Relaxed surfaces of Na2Nb4O5Cl2 (I4/mmm)

Miller indices refer to the conventional cell with roughly a = 4.1 Å, c = 23.3 Å. A slab's termination, or an adsorbate's site, needn't be the most stable one. Unless it was free, the lattice is the bulk crystal's, which may come from another functional.

A (001) slab with CO added as an adsorbate (CCl4Na4Nb8O11), relaxed in RPBE with the first 16 atoms held:
28
Lattice="4.198 4.198 0 -4.198 4.198 0 0 0 24.1827" pbc="T T F"
Cl 0 0 6.164
Cl 0 4.198 6.164
Na -2.099 2.099 6.889
Na 2.099 2.099 6.889
O 0 2.099 8.724
O -2.099 4.198 8.724
O 2.099 4.198 8.724
O 0 6.297 8.724
Nb 0 0 8.807
Nb 0 4.198 8.807
O -2.099 2.099 10.841
Nb 0 2.099 10.841
O 2.099 2.099 10.841
Nb -2.099 4.198 10.841
Nb 2.099 4.198 10.841
Nb 0 6.297 10.841
Nb -0.001 4.198 12.872
Nb 4.197 4.198 12.872
O -0.008 2.099 12.96
O -2.1 4.19 12.959
O 2.098 4.206 12.96
O 0.007 6.297 12.959
Na 2.096 6.296 14.701
Na 2.092 2.099 15.007
Cl -0.008 4.2 15.524
Cl 4.193 4.197 15.524
C 2.065 2.123 17.92
O 2.037 2.149 19.058

A (001) slab with CO added as an adsorbate (CCl4Na4Nb8O11), relaxed in RPBE with the first 16 atoms held:
28
Lattice="4.198 4.198 0 -4.198 4.198 0 0 0 24.1827" pbc="T T F"
Cl 0 0 6.164
Cl 0 4.198 6.164
Na -2.099 2.099 6.889
Na 2.099 2.099 6.889
O 0 2.099 8.724
O -2.099 4.198 8.724
O 2.099 4.198 8.724
O 0 6.297 8.724
Nb 0 0 8.807
Nb 0 4.198 8.807
O -2.099 2.099 10.841
Nb 0 2.099 10.841
O 2.099 2.099 10.841
Nb -2.099 4.198 10.841
Nb 2.099 4.198 10.841
Nb 0 6.297 10.841
Nb 0 0 12.874
Nb 0 4.198 12.874
O -0.002 2.099 12.961
O -2.099 4.196 12.961
O 2.099 4.2 12.961
O 0.002 6.297 12.961
Na -2.1 2.099 14.766
Na 2.096 2.099 14.865
Cl -0.001 0 15.519
Cl 0 4.198 15.519
O -2.086 6.309 18.234
C -2.035 6.341 19.372
